Relaxed surfaces of N3Sc4Al (Pmmn)

Miller indices refer to the conventional cell with roughly a = 3.2 Å, b = 4.5 Å, c = 30.2 Å. A slab's termination, or an adsorbate's site, needn't be the most stable one. Unless it was free, the lattice is the bulk crystal's, which may come from another functional.

A (001) slab (4 Al, 12 N and 16 Sc atoms, net moment 0.6 μB), relaxed in r2SCAN:
32
Lattice="3.196 0 0 0 4.4729 0 0 0 43.2839" pbc="T T F"
Sc 0.799 1.118 7.59
Al 2.397 3.355 8.589
Al 2.397 1.118 10.041
Sc 0.799 3.355 11.275
N 2.397 3.355 12.836
Sc 2.397 1.118 13.021
N 0.799 1.118 14.443
Sc 0.799 3.355 14.506
Sc 2.397 1.118 16.125
N 2.397 3.355 16.055
N 0.799 1.118 17.649
Sc 0.799 3.355 17.681
Sc 2.397 1.118 19.273
N 2.397 3.355 19.251
N 0.799 1.118 20.843
Sc 0.799 3.355 20.848
Sc 2.397 1.118 22.436
N 2.397 3.355 22.441
N 0.799 1.118 24.033
Sc 0.799 3.355 24.011
Sc 2.397 1.118 25.603
N 2.397 3.355 25.635
N 0.799 1.118 27.229
Sc 0.799 3.355 27.159
Sc 2.397 1.118 28.778
N 2.397 3.355 28.841
Sc 0.799 3.355 30.263
N 0.799 1.118 30.447
Sc 2.397 1.118 32.009
Al 0.799 3.355 33.243
Al 0.799 1.118 34.695
Sc 2.397 3.355 35.694

A (010) slab (12 Al, 36 N and 48 Sc atoms, net moment 5.7 μB), relaxed in r2SCAN:
96
Lattice="3.196 0 0 0 30.223 0 0 0 26.0823" pbc="T T F"
N 0.799 3.979 7.442
N 0.799 7.198 7.422
Al 2.397 11.693 7.4
N 0.799 0.782 7.46
Sc 2.397 2.319 7.485
Sc 2.397 5.443 7.48
Sc 2.397 8.542 7.492
Al 0.799 17.308 7.46
Sc 2.397 19.99 7.528
N 0.799 21.414 7.537
Sc 2.397 23.133 7.525
N 0.799 24.617 7.49
Sc 2.397 26.269 7.511
N 0.799 27.813 7.475
Sc 2.397 29.406 7.496
Sc 0.799 14.172 7.571
N 2.397 2.365 9.641
N 2.397 5.544 9.624
N 2.397 8.747 9.622
Sc 0.799 0.774 9.681
Sc 0.799 3.933 9.674
Sc 0.799 7.11 9.676
Sc 0.799 10.359 9.653
Al 2.397 13.035 9.714
Sc 2.397 16.039 9.705
Al 0.799 18.638 9.73
Sc 0.799 21.622 9.75
N 2.397 23.059 9.695
Sc 0.799 24.711 9.721
N 2.397 26.243 9.673
Sc 0.799 27.845 9.697
N 2.397 29.416 9.657
N 0.799 0.79 11.913
Sc 2.397 2.36 11.915
N 0.799 3.966 11.897
Sc 2.397 5.504 11.902
N 0.799 7.159 11.883
Sc 2.397 8.61 11.885
Al 2.397 11.593 11.904
Sc 0.799 14.2 11.937
Al 0.799 17.206 11.95
N 0.799 24.664 11.946
Sc 2.397 26.266 11.946
N 0.799 27.842 11.93
Sc 2.397 29.426 11.928
Sc 2.397 19.889 11.963
N 0.799 21.458 11.962
Sc 2.397 23.101 11.968
Sc 0.799 3.957 14.136
N 2.397 5.559 14.137
Sc 0.799 7.123 14.114
N 2.397 8.765 14.12
Sc 0.799 10.334 14.119
Al 2.397 13.017 14.132
Sc 2.397 16.023 14.145
Sc 0.799 0.797 14.154
N 2.397 2.381 14.153
Al 0.799 18.63 14.179
Sc 0.799 21.613 14.197
N 2.397 23.064 14.199
Sc 0.799 24.719 14.18
N 2.397 26.257 14.186
Sc 0.799 27.863 14.168
N 2.397 29.433 14.169
Sc 2.397 8.601 16.332
N 0.799 0.807 16.425
Sc 2.397 2.378 16.386
N 0.799 3.98 16.41
Sc 2.397 5.512 16.361
N 0.799 7.164 16.387
Al 2.397 11.585 16.352
Sc 0.799 14.184 16.377
Al 0.799 17.188 16.368
Sc 2.397 19.864 16.429
Sc 2.397 23.113 16.407
Sc 2.397 26.29 16.408
N 0.799 27.858 16.441
Sc 2.397 29.449 16.401
N 0.799 21.476 16.46
N 0.799 24.679 16.458
N 2.397 8.809 18.546
Sc 2.397 16.051 18.512
Sc 0.799 0.817 18.586
N 2.397 2.41 18.607
Sc 0.799 3.954 18.571
N 2.397 5.606 18.592
Sc 0.799 7.09 18.558
Sc 0.799 10.233 18.554
Al 2.397 12.915 18.623
Sc 0.799 21.681 18.59
Sc 0.799 24.78 18.602
N 2.397 26.244 18.64
Sc 0.799 27.904 18.597
N 2.397 29.441 18.622
Al 0.799 18.53 18.683
N 2.397 23.025 18.661

A (109) slab (20 Al, 60 N and 80 Sc atoms, net moment 5.2 μB), relaxed in r2SCAN with the first 40 atoms held:
160
Lattice="4.4729 0 0 0 41.7228 0 0 0 25.5137" pbc="T T F"
Al 3.355 5.589 10.749
Sc 1.118 14.939 10.823
Sc 3.355 17.302 10.866
Al 3.355 12.931 11.118
Al 1.118 2.352 12.08
Sc 1.118 39.704 12.333
Sc 3.355 0.344 12.375
Al 1.118 9.693 12.449
Sc 1.118 35.252 12.507
Sc 3.355 37.527 12.467
N 1.118 37.575 12.513
N 3.355 39.836 12.458
N 1.118 33.048 12.616
Sc 3.355 33.024 12.593
N 3.355 35.303 12.556
Sc 1.118 5.323 12.702
N 1.118 28.531 12.729
Sc 3.355 28.527 12.726
Sc 1.118 30.769 12.653
N 3.355 30.786 12.669
Sc 3.355 7.757 12.812
N 1.118 24.016 12.845
Sc 1.118 26.275 12.788
N 3.355 26.271 12.785
Sc 1.118 21.778 12.92
N 3.355 21.754 12.897
Sc 3.355 24.033 12.861
N 3.355 17.227 13.001
Sc 1.118 17.275 13.047
N 1.118 19.499 12.957
Sc 3.355 19.551 13.006
Al 3.355 3.386 13.065
Sc 1.118 12.735 13.138
N 1.118 14.966 13.056
Sc 3.355 15.098 13.181
Al 3.355 10.728 13.434
Al 1.118 0.149 14.395
Sc 1.118 37.501 14.648
Sc 3.355 39.864 14.691
Al 1.118 7.49 14.764
Al 1.118 6.461 7.606
Sc 1.118 2.313 7.667
N 3.355 2.486 7.769
N 1.118 0.244 7.895
Sc 3.355 0.153 7.94
Sc 3.355 4.632 7.852
N 3.355 39.693 7.949
Al 1.118 14.034 7.958
N 1.118 37.439 8.026
Sc 1.118 39.61 7.967
Sc 1.118 9.677 8.1
Sc 1.118 35.146 8.104
N 3.355 35.177 8.085
Sc 3.355 37.394 8.053
Sc 3.355 12.281 8.175
Sc 1.118 30.666 8.229
N 3.355 30.664 8.213
N 1.118 32.922 8.151
Sc 3.355 32.91 8.17
N 3.355 26.156 8.336
N 1.118 28.41 8.275
Sc 3.355 28.427 8.293
N 3.355 21.659 8.445
N 1.118 23.902 8.391
Sc 3.355 23.973 8.42
Sc 1.118 26.194 8.356
Al 3.355 7.675 8.476
N 1.118 19.334 8.462
Sc 3.355 19.605 8.506
Sc 1.118 21.762 8.483
Sc 1.118 17.244 8.602
Al 3.355 15.173 8.801
Al 1.118 4.512 9.786
Sc 1.118 0.191 10.042
Al 1.118 11.952 10.042
N 3.355 0.288 10.101
Sc 3.355 2.542 10.073
Sc 1.118 37.451 10.217
N 3.355 37.484 10.225
N 1.118 39.745 10.168
Sc 3.355 39.723 10.176
N 3.355 32.975 10.348
N 1.118 35.229 10.287
Sc 3.355 35.22 10.295
Sc 1.118 7.53 10.39
Sc 3.355 10 10.379
N 1.118 30.724 10.407
Sc 3.355 30.723 10.416
Sc 1.118 32.967 10.351
N 1.118 26.224 10.527
Sc 3.355 26.233 10.549
Sc 1.118 28.476 10.481
N 3.355 28.474 10.468
N 1.118 21.721 10.633
Sc 1.118 23.99 10.62
N 3.355 23.975 10.588
N 1.118 17.187 10.729
Sc 1.118 19.494 10.731
N 3.355 19.456 10.668
Sc 3.355 21.753 10.692
Sc 1.118 33.049 14.821
N 1.118 35.346 14.845
Sc 3.355 35.308 14.783
N 3.355 37.615 14.784
N 1.118 30.828 14.926
Sc 3.355 30.812 14.893
N 3.355 33.081 14.881
N 1.118 26.328 15.046
Sc 3.355 26.327 15.032
Sc 1.118 28.57 14.964
N 3.355 28.578 14.986
Sc 1.118 3.079 15.135
Sc 3.355 5.55 15.124
Sc 1.118 24.079 15.098
N 3.355 24.078 15.107
Sc 1.118 19.582 15.219
N 3.355 19.573 15.227
N 1.118 21.828 15.166
Sc 3.355 21.836 15.163
Sc 1.118 15.08 15.337
N 3.355 15.057 15.346
N 1.118 17.318 15.288
Sc 3.355 17.351 15.297
Sc 1.118 10.537 15.441
N 1.118 12.791 15.412
Al 3.355 1.127 15.471
Sc 3.355 12.889 15.472
Al 3.355 8.568 15.728
Al 1.118 39.629 16.713
Sc 3.355 37.559 16.912
Al 1.118 5.405 17.038
Sc 3.355 33.04 17.031
Sc 1.118 35.197 17.008
Sc 1.118 30.829 17.093
N 3.355 30.9 17.123
N 1.118 33.143 17.069
N 3.355 35.468 17.052
Sc 1.118 26.375 17.221
N 3.355 26.392 17.239
N 1.118 28.646 17.178
Sc 3.355 28.609 17.158
Sc 1.118 0.799 17.339
Sc 1.118 21.892 17.344
N 1.118 24.138 17.301
Sc 3.355 24.137 17.285
Sc 3.355 3.403 17.414
N 1.118 19.625 17.428
Sc 3.355 19.657 17.409
N 3.355 21.88 17.362
Sc 3.355 15.192 17.547
Sc 1.118 17.408 17.461
N 3.355 17.363 17.488
N 3.355 12.835 17.619
Sc 1.118 12.926 17.574
N 1.118 15.109 17.565
Al 3.355 40.769 17.556
Sc 1.118 8.448 17.662
N 1.118 10.593 17.744
Sc 3.355 10.766 17.847
Al 3.355 6.618 17.908

A (011) slab (12 Al, 36 N and 48 Sc atoms, net moment 6.9 μB), relaxed in r2SCAN:
96
Lattice="3.196 0 0 0 30.5522 0 0 0 29.7798" pbc="T T F"
Al 0.799 13.536 7.537
Sc 2.397 10.939 7.976
N 0.799 9.533 8.2
Sc 2.397 7.844 8.429
N 0.799 6.373 8.605
Sc 2.397 4.749 8.857
N 0.799 3.219 9.039
Sc 2.397 1.648 9.284
N 0.799 0.064 9.475
Sc 2.397 15.092 9.49
Sc 2.397 29.099 9.717
N 0.799 27.453 9.911
Al 0.799 12.583 9.973
Sc 2.397 26.01 10.156
Sc 0.799 9.657 10.42
N 0.799 24.267 10.352
N 2.397 8.231 10.568
Sc 2.397 22.947 10.612
Sc 0.799 6.603 10.827
N 2.397 5.084 10.995
Al 2.397 19.831 10.973
Sc 0.799 3.505 11.244
N 2.397 1.948 11.426
Sc 0.799 17.369 11.452
Sc 0.799 0.389 11.672
Al 0.799 14.376 11.913
N 2.397 29.363 11.858
Sc 0.799 27.818 12.113
N 2.397 26.218 12.293
Sc 2.397 11.696 12.353
N 0.799 10.14 12.585
Sc 0.799 24.678 12.568
Sc 2.397 8.52 12.822
N 2.397 23.05 12.751
N 0.799 6.971 13.021
Sc 0.799 21.467 13.023
Sc 2.397 5.388 13.248
N 0.799 3.829 13.454
Al 2.397 18.825 13.46
Sc 2.397 2.264 13.676
N 0.799 0.694 13.885
Sc 2.397 15.847 13.937
Sc 2.397 29.695 14.107
N 0.799 28.106 14.317
Al 0.799 13.278 14.351
Sc 2.397 26.585 14.541
Sc 0.799 10.315 14.809
N 0.799 24.946 14.758
N 2.397 8.88 15.021
Sc 2.397 23.511 14.971
Sc 0.799 7.241 15.239
Al 2.397 20.548 15.429
N 2.397 5.721 15.463
Sc 0.799 4.131 15.672
Sc 0.799 17.98 15.843
N 2.397 2.581 15.895
Sc 0.799 1.01 16.104
Al 0.799 15.001 16.32
N 2.397 29.997 16.326
Sc 0.799 28.438 16.532
Sc 2.397 12.36 16.757
N 2.397 26.856 16.759
N 0.799 10.776 17.028
Sc 0.799 25.306 16.958
Sc 2.397 9.149 17.212
N 2.397 23.686 17.195
Sc 0.799 22.13 17.427
N 0.799 7.609 17.487
Sc 2.397 6.009 17.667
N 0.799 4.463 17.922
Al 2.397 19.451 17.867
Sc 2.397 2.885 18.107
Sc 2.397 16.458 18.327
N 0.799 1.327 18.354
Sc 2.397 30.322 18.536
Al 0.799 13.996 18.807
N 0.799 28.743 18.785
Sc 2.397 27.224 18.953
Sc 0.799 10.88 19.167
N 0.799 25.596 19.211
N 2.397 9.56 19.428
Sc 2.397 24.169 19.36
Sc 0.799 7.817 19.623
Al 2.397 21.244 19.807
N 2.397 6.373 19.869
Sc 0.799 4.727 20.063
N 2.397 3.21 20.304
Sc 0.799 18.734 20.289
Sc 0.799 1.626 20.495
N 2.397 0.055 20.74
Sc 0.799 29.077 20.923
N 2.397 27.453 21.174
Sc 0.799 25.982 21.35
N 2.397 24.293 21.58
Sc 0.799 22.888 21.804
Al 2.397 20.29 22.242
